Relaxed structures from a DFT study of interstitial H in amorphous InGaZnO4 of low density (4.75 g/cm³)

They can include metastable forms and reference structures, such as a clean host or a free molecule. Learned potentials proposed many of the starting structures, and made any amorphous part.

A periodic cell (24 Ga, 1 H, 24 In, 96 O and 24 Zn atoms, charge +1), relaxed in r2SCAN:
169
Lattice="13.8357 0 0 0 13.8357 0 0 0 13.8357" pbc="T T T"
O 8.551 8.54 0.203
O 6.957 5.049 0.284
O 13.283 10.245 0.298
O 5.21 11.478 0.267
In 2.869 7.351 0.413
Zn 1.38 10.525 0.59
O 10.195 11.182 0.592
O 11.781 7.881 0.651
O 3.053 9.534 0.732
O 0.843 7.481 0.781
Zn 8.732 4.556 0.895
Ga 8.634 10.253 1.033
O 9.759 6.106 1.316
In 11.524 9.809 1.364
O 9.091 2.856 1.718
Zn 5.81 5.578 1.678
Zn 8.093 13.352 1.688
O 13.295 5.377 1.825
O 4.185 6.733 1.836
Zn 11.575 6.211 2.012
Zn 8.575 7.532 2.037
O 7.578 11.399 1.977
Ga 5.76 11.799 1.99
O 6.119 13.601 2.107
O 9.582 9.259 2.483
Zn 0.633 6.712 2.61
O 1.231 10.842 2.56
O 7.042 6.72 2.739
O 4.742 4.401 2.986
O 8.803 0.409 3.27
Ga 8.513 2.282 3.317
O 12.049 10.459 3.281
O 4.601 11.271 3.264
O 6.686 2.334 3.483
Ga 3.844 5.94 3.479
Ga 2.806 10.983 3.5
Ga 13.785 10.003 3.564
Ga 5.982 0.641 3.684
O 0.141 8.183 3.786
O 11.196 6.713 3.864
O 2.109 6.275 4.035
O 4.41 1.371 4.263
Ga 5.091 3.176 4.319
In 10.266 10.083 4.325
O 3.108 9.394 4.396
Ga 6.591 7.011 4.482
O 2.328 12.328 4.725
O 6.47 8.8 4.802
Zn 4.9 9.894 4.849
Ga 8.594 13.303 4.839
O 9.156 3.095 4.887
Zn 9.656 6.858 4.862
Zn 12.659 7.135 4.922
O 4.893 6.431 4.955
O 8.84 11.491 4.986
Zn 3.248 0.141 5.156
O 6.786 13.6 5.165
O 8.024 6.048 5.308
In 1.75 8.215 5.376
O 0.348 10.216 5.407
O 1.668 1.298 5.534
O 3.549 3.782 5.528
O 9.25 8.711 5.519
O 12.46 2.224 5.691
O 6.253 3.831 5.722
Zn 1.833 5.332 5.733
O 13.316 13.097 5.669
O 9.976 0.187 5.836
Ga 8.026 4.256 5.812
Ga 0.959 11.925 5.841
Zn 10.467 2.093 5.909
Ga 13.788 1.025 6.043
In 7.582 10.055 6
O 0.337 6.721 6.141
O 5.775 11.017 6.247
O 11.212 10.662 6.267
In 11.365 12.665 6.378
Ga 2.441 2.659 6.482
O 11.753 8.012 6.52
Zn 12.987 3.828 6.601
Ga 5.895 12.796 6.636
In 4.918 5.11 6.71
Zn 12.819 9.687 6.733
O 4.249 13.544 6.813
O 1.061 3.915 6.904
O 11.672 5.08 7.098
O 2.536 8.805 7.246
O 2.998 5.837 7.329
In 10.043 8.784 7.506
O 8.594 4.286 7.604
O 1.154 11.747 7.636
In 12.826 6.781 7.843
O 5.637 6.869 7.782
O 10.586 2.475 7.867
O 13.801 1.101 7.955
O 8.033 9.59 8.028
O 7.039 13.181 8.039
O 2.986 1.978 8.072
Ga 10.405 4.275 8.21
Zn 11.97 1.405 8.276
O 9.121 7.079 8.297
In 3.744 7.586 8.347
H 7.497 1.158 8.45
O 13.481 9.027 8.443
Zn 1.453 9.937 8.385
O 11.712 13.271 8.366
O 5.268 3.936 8.484
In 3.51 13.721 8.717
In 1.804 4.982 8.842
In 7.171 7.673 8.849
In 0.2 13.098 8.904
In 7.226 3.895 9.145
O 7.572 1.752 9.222
O 13.723 5.474 9.199
O 10.727 10.009 9.213
O 3.796 11.611 9.221
Ga 4.041 2.848 9.316
O 11.681 7.393 9.621
Ga 7.432 12.61 9.668
O 5.046 8.595 9.871
Ga 12.303 9.151 9.899
Zn 8.673 10.12 9.879
In 11.144 12.014 9.901
O 4.638 1.218 9.989
O 10.7 4.747 9.963
O 2.591 6.739 9.952
Ga 4.926 10.458 9.996
O 1.912 13.417 10.031
O 13.237 11.634 10.128
O 2.853 3.889 10.255
O 7.648 5.624 10.317
In 9.604 6.606 10.259
O 1.841 9.634 10.267
O 6.639 11.033 10.319
O 9.087 12.05 10.316
Ga 6.341 1.411 10.617
O 8.204 8.402 10.684
In 12.56 5.914 10.875
In 2.342 11.584 10.962
O 6.423 3.146 11.112
Ga 1.733 7.97 11.05
O 6.837 13.59 11.211
Ga 4.82 7.713 11.563
Zn 3.229 5.143 11.659
O 5.034 5.931 11.721
O 12.39 9.461 11.671
O 0.234 7.195 11.837
O 4.286 10.976 11.757
O 11.411 12.549 11.928
In 6.844 4.875 12.138
O 10.543 6.391 12.072
O 3.155 8.142 12.271
In 13.119 11.342 12.286
Zn 10.742 4.398 12.395
Zn 7.593 8.995 12.426
In 6.217 11.953 12.359
O 12.672 4.619 12.488
O 1.305 11.595 12.735
O 5.69 8.809 12.777
In 9.583 12.344 12.785
O 9.151 3.599 12.891
O 7.963 10.977 12.925
Zn 13.239 8.384 13.237
O 2.302 5.444 13.276
Ga 4.322 9.974 13.384
Zn 10.114 7.362 13.618
In 0.275 5.523 13.726
O 8.748 0.107 13.805
Zn 9.047 1.95 13.833

A periodic cell (24 Ga, 1 H, 24 In, 96 O and 24 Zn atoms, charge +1), relaxed in HSE06:
169
Lattice="13.8357 0 0 0 13.8357 0 0 0 13.8357" pbc="T T T"
Zn 9.149 1.912 0.035
O 8.564 8.537 0.191
O 6.974 5.03 0.257
O 13.284 10.251 0.282
O 5.218 11.479 0.256
In 2.854 7.346 0.4
Zn 1.38 10.577 0.588
O 10.196 11.156 0.612
O 11.79 7.884 0.655
O 3.033 9.531 0.694
Zn 8.776 4.518 0.825
O 0.842 7.432 0.783
Ga 8.643 10.226 1.056
O 9.76 6.09 1.304
In 11.534 9.798 1.358
O 9.112 2.848 1.738
Zn 5.818 5.557 1.667
Zn 8.093 13.336 1.705
O 13.295 5.35 1.842
O 4.165 6.704 1.811
Zn 11.562 6.169 2.038
Zn 8.56 7.502 2.001
O 7.566 11.378 1.959
Ga 5.754 11.794 1.983
O 6.12 13.588 2.126
O 9.579 9.243 2.491
Zn 0.642 6.696 2.619
O 1.23 10.844 2.568
O 7.02 6.728 2.73
O 4.738 4.391 2.986
O 4.589 11.249 3.24
O 8.794 0.407 3.283
Ga 8.513 2.283 3.324
O 12.046 10.427 3.271
O 6.688 2.333 3.491
Ga 3.848 5.934 3.469
Ga 2.797 10.993 3.516
Ga 13.785 9.999 3.565
Ga 5.988 0.645 3.691
O 0.147 8.182 3.791
O 11.204 6.656 3.893
O 2.122 6.278 4.042
O 4.416 1.37 4.265
Ga 5.087 3.175 4.323
In 10.258 10.09 4.314
O 3.096 9.414 4.423
Ga 6.592 7 4.477
O 2.314 12.341 4.727
O 6.467 8.783 4.825
Zn 4.91 9.899 4.835
Ga 8.593 13.299 4.846
O 9.146 3.088 4.898
O 4.9 6.412 4.947
Zn 9.666 6.857 4.889
Zn 12.661 7.147 4.928
O 8.829 11.483 4.97
Zn 3.238 0.158 5.17
O 6.79 13.605 5.173
O 8.025 6.034 5.294
In 1.746 8.223 5.379
O 0.338 10.224 5.402
O 3.549 3.781 5.542
O 9.263 8.719 5.519
O 1.657 1.312 5.558
O 12.466 2.235 5.67
O 6.248 3.836 5.726
Zn 1.842 5.34 5.743
O 13.308 13.107 5.665
O 9.986 0.17 5.83
Ga 8.023 4.251 5.822
Ga 0.945 11.932 5.836
Zn 10.477 2.083 5.896
Ga 13.775 1.032 6.048
In 7.584 10.051 5.986
O 0.344 6.738 6.152
O 11.214 10.673 6.236
O 5.798 11.031 6.23
In 11.373 12.662 6.378
Ga 2.431 2.675 6.497
O 11.75 8.012 6.535
Zn 12.981 3.825 6.603
Ga 5.894 12.804 6.641
In 4.921 5.108 6.714
Zn 12.809 9.694 6.737
O 4.242 13.536 6.824
O 1.059 3.931 6.92
O 11.678 5.079 7.138
O 2.531 8.798 7.248
O 3.013 5.834 7.339
In 10.039 8.779 7.503
O 8.59 4.282 7.618
O 1.119 11.747 7.629
In 12.825 6.783 7.845
O 5.64 6.87 7.801
O 10.602 2.48 7.854
O 13.76 1.085 7.957
O 8.03 9.573 8.003
O 2.999 1.985 8.072
O 7.007 13.208 8.06
Ga 10.402 4.262 8.225
Zn 11.924 1.356 8.323
O 9.126 7.084 8.31
In 3.75 7.592 8.334
O 13.473 9.039 8.448
Zn 1.451 9.941 8.386
O 11.674 13.246 8.364
H 7.47 1.158 8.476
O 5.281 3.939 8.488
In 3.53 13.742 8.728
In 1.803 5.018 8.846
In 7.182 7.678 8.83
In 0.213 13.105 8.907
O 7.563 1.755 9.242
In 7.228 3.892 9.157
O 13.736 5.517 9.211
O 10.724 10.008 9.192
O 3.807 11.649 9.242
Ga 4.039 2.864 9.313
O 11.681 7.388 9.62
Ga 7.427 12.624 9.676
O 2.584 6.781 9.926
O 5.019 8.617 9.864
Ga 12.286 9.149 9.891
Zn 8.656 10.122 9.857
In 11.133 12.005 9.907
O 4.634 1.242 10.001
O 10.682 4.723 9.985
Ga 4.916 10.475 10.003
O 1.921 13.429 10.018
O 13.221 11.688 10.136
O 2.85 3.914 10.236
O 7.656 5.605 10.335
In 9.602 6.597 10.26
O 1.845 9.684 10.276
O 6.628 11.048 10.315
O 9.08 12.043 10.276
Ga 6.332 1.419 10.638
O 8.187 8.399 10.665
In 12.608 5.982 10.896
Ga 1.744 8.011 11.031
In 2.353 11.621 10.975
O 6.424 3.151 11.125
O 6.821 13.594 11.221
Ga 4.804 7.731 11.545
Zn 3.213 5.129 11.676
O 5.007 5.949 11.709
O 12.38 9.487 11.652
O 0.25 7.261 11.82
O 4.284 10.988 11.763
O 11.392 12.529 11.933
O 10.565 6.391 12.047
In 6.781 4.896 12.125
Zn 10.77 4.357 12.217
O 3.149 8.127 12.268
In 13.119 11.347 12.272
O 12.723 4.637 12.446
Zn 7.595 9.001 12.423
In 6.226 11.948 12.354
O 1.29 11.643 12.727
O 5.684 8.815 12.76
In 9.598 12.324 12.825
O 9.265 3.529 12.904
O 7.972 10.985 12.906
Zn 13.249 8.389 13.243
O 2.284 5.424 13.287
Ga 4.326 9.978 13.383
Zn 10.141 7.331 13.617
O 8.788 0.08 13.834
In 0.275 5.471 13.761

A periodic cell (24 Ga, 24 In, 96 O and 24 Zn atoms), relaxed in r2SCAN:
168
Lattice="13.8357 0 0 0 13.8357 0 0 0 13.8357" pbc="T T T"
O 8.805 0.158 0.008
Zn 9.083 1.993 0.014
O 8.521 8.572 0.138
O 5.244 11.531 0.203
O 6.936 5.081 0.252
O 13.268 10.261 0.269
In 2.872 7.398 0.392
O 11.764 7.905 0.622
Zn 1.364 10.556 0.553
O 10.207 11.232 0.57
O 3.049 9.584 0.703
O 0.847 7.518 0.767
Zn 8.713 4.595 0.863
Ga 8.625 10.298 0.948
O 9.738 6.148 1.282
In 11.504 9.834 1.333
O 9.095 2.916 1.729
Zn 5.8 5.601 1.661
Zn 8.108 13.375 1.698
O 13.28 5.413 1.786
O 4.178 6.765 1.826
O 7.582 11.425 1.94
Ga 5.765 11.838 1.933
Zn 11.553 6.244 1.982
Zn 8.544 7.577 1.995
O 6.129 13.633 2.108
O 9.563 9.29 2.431
O 1.211 10.883 2.529
Zn 0.624 6.734 2.583
O 7.051 6.711 2.731
O 4.723 4.422 2.966
O 12.034 10.479 3.249
O 4.583 11.271 3.172
O 8.806 0.451 3.276
Ga 8.51 2.322 3.318
O 6.68 2.365 3.466
Ga 3.844 5.969 3.472
Ga 13.771 10.027 3.527
Ga 2.795 11.012 3.457
Ga 5.986 0.668 3.687
O 11.179 6.722 3.843
O 0.124 8.206 3.757
O 2.104 6.299 4.023
O 4.407 1.395 4.256
Ga 5.086 3.203 4.304
O 3.085 9.411 4.341
In 10.236 10.117 4.281
Ga 6.597 7.013 4.475
O 2.347 12.351 4.709
O 6.472 8.809 4.75
Zn 4.894 9.892 4.75
Ga 8.583 13.347 4.849
O 9.156 3.119 4.897
O 4.896 6.437 4.949
Zn 9.656 6.904 4.876
Zn 12.642 7.154 4.896
O 8.821 11.531 4.936
Zn 3.278 0.155 5.187
O 6.783 13.65 5.176
O 8.029 6.067 5.323
In 1.73 8.242 5.341
O 0.338 10.243 5.368
O 1.686 1.321 5.527
O 3.551 3.808 5.526
O 9.233 8.758 5.495
O 13.327 13.132 5.633
O 12.461 2.245 5.702
O 6.253 3.861 5.694
Zn 1.844 5.361 5.729
O 9.975 0.22 5.84
Ga 8.024 4.274 5.83
Ga 0.961 11.947 5.807
Zn 10.457 2.121 5.932
In 7.545 10.112 5.948
Ga 13.805 1.053 6.035
O 0.319 6.742 6.118
O 5.723 11.056 6.112
O 11.203 10.706 6.206
In 11.376 12.701 6.351
Ga 2.449 2.684 6.483
O 11.713 8.042 6.482
Zn 12.98 3.868 6.592
In 4.938 5.11 6.734
Zn 12.788 9.715 6.682
Ga 5.914 12.798 6.653
O 4.281 13.589 6.846
O 1.055 3.939 6.89
O 11.651 5.11 7.077
O 2.503 8.814 7.215
O 3.006 5.839 7.329
In 10.006 8.834 7.505
O 8.581 4.238 7.627
O 1.134 11.757 7.601
In 12.796 6.832 7.818
O 5.617 6.889 7.766
O 13.834 1.115 7.943
O 10.608 2.504 7.89
O 7.979 9.591 7.949
O 7.139 12.778 7.996
O 2.991 2.014 8.076
Ga 10.4 4.309 8.211
O 9.115 7.081 8.238
Zn 12.014 1.449 8.26
In 3.723 7.613 8.327
O 11.729 13.313 8.333
O 13.443 9.062 8.393
Zn 1.425 9.949 8.356
O 5.343 3.878 8.465
In 3.499 13.749 8.741
In 1.774 5.011 8.829
In 7.167 7.694 8.797
In 0.173 13.088 8.879
In 7.29 3.696 9.198
O 13.692 5.517 9.17
O 10.681 10.091 9.162
O 3.753 11.63 9.19
Ga 4.056 2.881 9.322
O 7.583 1.54 9.5
Ga 7.723 13.483 9.526
O 11.65 7.458 9.586
Zn 8.333 10.443 9.7
O 4.969 8.643 9.823
Ga 12.256 9.237 9.85
O 2.544 6.772 9.925
In 11.084 12.068 9.864
O 10.706 4.798 9.953
Ga 4.933 10.524 9.967
O 1.868 13.427 10.018
O 4.566 1.246 10.053
O 13.174 11.617 10.079
O 2.861 3.945 10.228
In 9.569 6.666 10.228
O 9.048 12.344 10.23
O 7.694 5.534 10.285
O 1.75 9.662 10.25
O 6.612 10.979 10.417
O 8.178 8.458 10.574
Ga 6.219 1.474 10.816
In 12.526 5.978 10.846
In 2.317 11.593 10.943
Ga 1.702 8.002 11.032
O 6.229 3.237 11.157
O 6.808 13.663 11.301
Ga 4.797 7.808 11.527
Zn 3.23 5.213 11.625
O 12.359 9.476 11.638
O 5.019 6.026 11.674
O 4.219 11.003 11.731
O 0.214 7.215 11.833
O 11.407 12.591 11.895
O 10.524 6.437 12.037
In 6.806 4.97 12.1
O 3.122 8.176 12.246
In 13.087 11.355 12.247
Zn 10.729 4.441 12.346
Zn 7.595 9.06 12.315
In 6.251 11.949 12.261
O 12.663 4.666 12.452
O 1.261 11.639 12.71
O 5.684 8.864 12.757
In 9.586 12.417 12.766
O 9.167 3.619 12.886
O 8.015 11.012 12.904
Zn 13.212 8.415 13.206
O 2.303 5.484 13.253
Ga 4.323 10.043 13.361
Zn 10.088 7.403 13.584
In 0.269 5.575 13.684

A periodic cell (24 Ga, 1 H, 24 In, 96 O and 24 Zn atoms, charge -1), relaxed in r2SCAN:
169
Lattice="13.8357 0 0 0 13.8357 0 0 0 13.8357" pbc="T T T"
O 8.782 0.119 0.038
Zn 9.095 1.945 0.027
O 8.522 8.564 0.128
O 6.89 4.94 0.248
O 5.266 11.553 0.199
O 13.257 10.242 0.266
In 2.89 7.382 0.405
O 11.745 7.887 0.584
Zn 1.351 10.533 0.562
O 10.195 11.205 0.576
O 3.047 9.583 0.706
O 0.866 7.519 0.784
Zn 8.687 4.566 0.864
Ga 8.619 10.264 0.959
O 9.736 6.119 1.256
In 11.497 9.803 1.331
O 9.096 2.887 1.731
Zn 5.787 5.537 1.651
Zn 8.111 13.332 1.732
O 13.274 5.419 1.769
O 4.179 6.72 1.844
Ga 5.771 11.811 1.94
Zn 11.552 6.26 1.972
Zn 8.546 7.55 1.976
O 7.584 11.382 1.965
O 6.151 13.59 2.196
O 9.568 9.26 2.455
O 1.228 10.852 2.543
Zn 0.635 6.71 2.596
O 7.055 6.662 2.704
O 4.719 4.373 2.982
O 12.063 10.452 3.229
O 4.604 11.226 3.186
O 8.823 0.43 3.289
Ga 8.506 2.303 3.312
O 6.686 2.325 3.497
Ga 3.849 5.924 3.497
Ga 13.79 9.991 3.544
Ga 2.812 10.973 3.47
Ga 6.022 0.628 3.772
O 11.199 6.791 3.826
O 0.144 8.175 3.777
O 2.114 6.255 4.047
O 4.44 1.349 4.324
Ga 5.089 3.175 4.337
In 10.303 10.06 4.305
O 3.119 9.379 4.363
Ga 6.611 6.958 4.454
O 6.489 8.769 4.711
O 2.38 12.309 4.727
O 9.194 3.118 4.848
Zn 4.922 9.874 4.779
Zn 9.689 6.87 4.889
Zn 12.65 7.129 4.945
Ga 8.652 13.349 4.874
O 4.921 6.394 4.963
O 8.893 11.528 4.956
Zn 3.301 0.109 5.235
O 8.059 6.038 5.298
O 6.862 13.65 5.282
O 12.602 2.29 5.376
In 1.753 8.227 5.367
O 0.375 10.221 5.378
O 1.716 1.247 5.599
O 3.574 3.77 5.554
O 9.28 8.728 5.552
O 13.346 13.115 5.587
Zn 10.655 2.168 5.684
O 6.284 3.853 5.684
O 10.06 0.268 5.82
Ga 8.061 4.242 5.834
Zn 1.83 5.322 5.765
Ga 0.969 11.938 5.809
In 7.608 10.047 5.873
Ga 13.785 1.06 5.992
O 0.369 6.749 6.137
O 11.282 10.702 6.146
O 5.819 11.034 6.143
In 11.411 12.679 6.304
Ga 2.449 2.658 6.506
O 11.749 8.067 6.515
Zn 12.882 3.766 6.652
Zn 12.825 9.718 6.735
Ga 5.967 12.769 6.724
In 4.989 5.073 6.785
O 1.028 3.887 6.908
O 11.675 5.257 6.932
O 4.32 13.522 6.88
O 2.564 8.799 7.233
O 3.028 5.755 7.367
O 11.101 2.777 7.569
O 8.635 4.192 7.594
In 10.03 8.766 7.604
O 1.122 11.766 7.61
In 12.862 6.828 7.831
O 5.62 6.896 7.79
O 13.625 1.077 7.88
O 7.985 9.658 7.945
O 3.014 1.991 8.093
Ga 10.427 4.433 8.078
O 7.046 12.799 8.241
Zn 11.695 1.251 8.295
O 9.027 7.095 8.317
O 11.59 13.216 8.339
In 3.7 7.533 8.366
O 13.556 9.038 8.4
Zn 1.515 9.967 8.374
O 5.452 3.784 8.457
In 1.77 4.893 8.846
In 3.485 13.707 8.75
In 7.102 7.823 8.851
In 0.14 13.122 8.866
O 10.856 10.077 9.06
Zn 7.829 11.164 9.123
In 7.383 3.407 9.245
O 13.697 5.45 9.175
O 3.685 11.562 9.201
O 8.341 1.615 9.263
Ga 4.159 2.818 9.321
O 11.683 7.453 9.555
Ga 7.755 13.833 9.66
O 10.751 4.817 9.83
Ga 12.337 9.194 9.832
O 2.507 6.695 9.948
O 4.907 8.588 9.869
In 11.01 11.977 9.898
O 4.606 1.149 10.004
O 1.839 13.432 10.015
Ga 4.814 10.453 10.053
O 13.173 11.689 10.112
O 2.943 3.887 10.225
O 8.982 12.445 10.206
In 9.414 6.459 10.284
O 1.763 9.633 10.292
O 7.777 5.128 10.366
O 6.538 10.791 10.495
In 12.466 5.926 10.81
O 7.884 7.954 10.783
In 2.245 11.6 10.964
Ga 1.71 7.955 11.053
O 6.196 2.974 11.169
O 6.76 13.755 11.287
Ga 5.537 1.327 11.608
Zn 3.218 5.198 11.61
Ga 4.857 7.746 11.588
O 12.384 9.486 11.617
O 5.03 5.957 11.689
O 0.195 7.184 11.836
O 4.16 11.038 11.772
O 11.36 12.56 11.905
O 10.544 6.369 12.029
In 6.731 4.752 12.089
In 6.258 11.988 12.226
O 3.142 8.11 12.254
Zn 7.573 9.095 12.266
In 13.066 11.367 12.259
O 12.699 4.641 12.456
Zn 10.81 4.423 12.556
O 1.231 11.668 12.749
O 5.662 8.866 12.81
In 9.548 12.389 12.775
O 9.24 3.572 12.936
O 7.982 11.003 12.913
H 4.844 1.043 12.958
Zn 13.193 8.41 13.173
O 2.311 5.465 13.255
Ga 4.33 10.062 13.382
Zn 10.061 7.383 13.54
In 0.281 5.599 13.67

A periodic cell (24 Ga, 1 H, 24 In, 96 O and 24 Zn atoms, charge -1), relaxed in HSE06:
169
Lattice="13.8357 0 0 0 13.8357 0 0 0 13.8357" pbc="T T T"
O 8.83 0.096 0.082
Zn 9.195 1.913 0.094
O 8.532 8.561 0.131
O 6.9 4.917 0.231
O 13.251 10.247 0.244
O 5.29 11.554 0.178
In 2.888 7.382 0.395
O 11.752 7.887 0.583
Zn 1.345 10.57 0.553
O 10.204 11.181 0.628
O 3.034 9.587 0.666
Zn 8.711 4.531 0.827
O 0.878 7.491 0.784
Ga 8.629 10.237 0.991
O 9.741 6.1 1.245
In 11.516 9.783 1.337
Zn 5.791 5.516 1.645
O 9.119 2.885 1.771
O 13.281 5.405 1.76
O 4.167 6.701 1.825
Zn 8.109 13.318 1.76
Ga 5.765 11.81 1.926
Zn 11.547 6.22 1.991
Zn 8.543 7.52 1.959
O 7.572 11.367 1.951
O 6.149 13.579 2.209
O 9.566 9.243 2.473
O 1.224 10.852 2.542
Zn 0.646 6.698 2.594
O 7.042 6.66 2.699
O 4.715 4.368 2.985
O 4.588 11.204 3.149
O 12.061 10.415 3.228
O 8.811 0.428 3.314
Ga 8.507 2.303 3.338
O 6.689 2.328 3.509
Ga 3.854 5.923 3.489
Ga 13.793 9.986 3.544
Ga 2.802 10.982 3.474
Ga 6.023 0.636 3.773
O 11.206 6.737 3.847
O 0.152 8.173 3.777
O 2.126 6.259 4.05
O 4.444 1.356 4.32
Ga 5.088 3.18 4.345
In 10.29 10.082 4.302
Ga 6.615 6.948 4.449
O 3.104 9.399 4.378
O 6.492 8.756 4.718
Zn 4.929 9.87 4.75
O 2.363 12.325 4.713
O 9.183 3.114 4.874
Zn 9.707 6.885 4.925
Zn 12.654 7.144 4.944
O 8.862 11.516 4.942
Ga 8.64 13.338 4.89
O 4.929 6.383 4.955
Zn 3.284 0.13 5.23
O 8.066 6.036 5.288
O 6.85 13.65 5.282
O 12.592 2.287 5.399
In 1.75 8.235 5.369
O 0.37 10.228 5.37
O 1.711 1.281 5.59
O 3.579 3.775 5.565
O 9.293 8.748 5.566
O 13.35 13.13 5.589
Zn 10.638 2.153 5.714
O 6.282 3.866 5.692
O 10.054 0.246 5.825
Ga 8.059 4.249 5.849
Zn 1.84 5.332 5.77
Ga 0.963 11.94 5.801
In 7.601 10.036 5.868
Ga 13.793 1.068 5.993
O 0.374 6.766 6.142
O 11.29 10.741 6.108
O 5.824 11.035 6.119
In 11.43 12.702 6.32
Ga 2.448 2.674 6.516
O 11.735 8.072 6.521
Zn 12.883 3.778 6.643
Zn 12.803 9.731 6.725
Ga 5.941 12.765 6.71
In 4.988 5.076 6.79
O 1.032 3.901 6.916
O 4.292 13.505 6.875
O 11.678 5.256 6.955
O 2.563 8.79 7.232
O 3.039 5.759 7.372
O 11.087 2.767 7.59
O 8.635 4.205 7.608
In 10.021 8.761 7.618
O 1.109 11.765 7.598
In 12.858 6.84 7.824
O 5.622 6.896 7.81
O 13.656 1.064 7.885
O 7.968 9.651 7.935
O 3.03 1.988 8.084
Ga 10.431 4.425 8.092
O 6.996 12.809 8.234
Zn 11.756 1.277 8.333
O 9.022 7.111 8.349
O 11.597 13.236 8.341
In 3.706 7.539 8.358
O 13.547 9.06 8.386
Zn 1.513 9.963 8.371
O 5.444 3.79 8.463
In 1.769 4.926 8.845
In 7.102 7.836 8.849
In 3.493 13.711 8.753
In 0.153 13.11 8.864
O 10.855 10.093 9.035
Zn 7.805 11.177 9.096
In 7.364 3.413 9.246
O 13.708 5.486 9.168
O 3.696 11.58 9.214
O 8.29 1.624 9.261
Ga 4.149 2.822 9.325
O 11.697 7.468 9.542
Ga 7.736 13.833 9.643
O 10.759 4.829 9.837
Ga 12.331 9.21 9.813
O 2.504 6.724 9.926
O 4.891 8.601 9.866
In 10.991 11.993 9.883
O 4.574 1.153 10.017
O 1.844 13.421 10.003
Ga 4.811 10.46 10.062
O 13.142 11.719 10.105
O 8.976 12.455 10.12
O 2.927 3.902 10.206
In 9.389 6.433 10.299
O 1.754 9.66 10.3
O 7.792 5.078 10.415
O 6.536 10.791 10.492
In 12.48 5.961 10.799
O 7.855 7.925 10.784
Ga 1.713 7.973 11.043
In 2.259 11.615 10.973
O 6.143 2.977 11.172
O 6.746 13.749 11.279
Ga 5.522 1.316 11.61
Zn 3.207 5.187 11.616
Ga 4.846 7.754 11.576
O 12.382 9.503 11.594
O 5.014 5.965 11.682
O 0.202 7.21 11.827
O 4.158 11.042 11.772
O 11.338 12.533 11.9
O 10.551 6.368 12.013
In 6.67 4.742 12.087
O 3.137 8.091 12.248
In 13.066 11.367 12.234
In 6.295 11.979 12.217
Zn 7.575 9.078 12.276
O 12.745 4.663 12.417
Zn 10.858 4.407 12.502
O 1.213 11.7 12.732
O 5.655 8.867 12.797
O 8.017 11.006 12.901
In 9.591 12.366 12.855
H 4.838 1.029 12.972
O 9.346 3.512 12.974
Zn 13.184 8.417 13.155
O 2.306 5.454 13.26
Ga 4.338 10.071 13.376
Zn 10.08 7.362 13.545
In 0.291 5.588 13.674
